Ba2Sr2SiGe3 (Pmm2)

Ba2Sr2SiGe3 was derived from Sr4SiGe3 (Pmm2; itself a constructed crystal) by replacing 50% of the Sr by Ba in an ordered pattern.

The geometry is from r2SCAN (our DFT code, 500 eV cutoff) under symmetry constraints. Values from the hybrid HSE06 (our DFT code), PBEsol (our DFT code) and the machine-learned potential PET-OMat-S follow a separate relaxation.

Computing times, on virtual CPUs of a shared Intel Xeon server
Method | k-points | One run
r2SCAN (our DFT code) | 9×8×4 | 4.2 min on 2 CPUs
PBEsol (our DFT code) | 9×8×4 | 4.2 min on 1 CPU
r2SCAN+D3(BJ)-ATM (our DFT code) | 9×8×4 | 7.8 min on 1 CPU
MS-B86bl (VASP) | 9×8×4 | not given
HSE06 (our DFT code) | 7×7×3 | 3.1 min on 6 CPUs
HSE12s+SOC (our DFT code) | 7×7×3 | 9 min on 16 CPUs
PET-OMat-S | n/a | under 1 s on 1 CPU
One run is the wall time to compute the 8-atom cell from scratch, at fixed geometry with those k-points, plus any analysis of its bands, orbitals and charges, which differs between methods.

HSE06 tends to make a metal's bands too wide and its moments too large, so a GGA is often nearer to measurement. The density of states is a broadened average over interpolated bands, and can be 20% or more from the value at the Fermi level itself.

The crystal is orthorhombic (Pmm2). Its primitive cell in extended XYZ format, in Å:
8
Lattice="4.2096 0 0 0 4.9456 0 0 0 11.8303" pbc="T T T"
Si 2.105 2.473 10.91
Ge 0 0 3.462
Ge 0 2.473 9.408
Ge 2.105 0 5.039
Ba 0 0 0.037
Ba 0 2.473 5.957
Sr 2.105 0 8.659
Sr 2.105 2.473 2.719

At 0 K, r2SCAN finds no imaginary vibration at the zone centre. Its r2SCAN energy of mixing from Sr4SiGe3 and Ba4SiGe3 in the Pmm2 structure is +12 meV/atom.

Property | Method and value
Formation energy (eV/atom) | r2SCAN gives −0.662, HSE06 gives −0.598, PBEsol gives −0.613, PET-OMat-S gives −0.563
Volume per atom (Å³) | r2SCAN gives 30.79, HSE06 gives 30.77, PBEsol gives 29.57, PET-OMat-S gives 31.42
Bulk modulus (GPa) | PBEsol gives 38, PET-OMat-S gives 32
Density of states within 0.4 eV of E_F (states/eV per atom) | r2SCAN gives 0.33, HSE06 gives 0.28, PBEsol gives 0.40
Shear modulus (GPa) | PBEsol gives 25, PET-OMat-S gives 21
Debye temperature from elasticity (K) | PBEsol gives 240, PET-OMat-S gives 222

It has no band gap in r2SCAN. It has none in HSE06 or HSE12s+SOC either.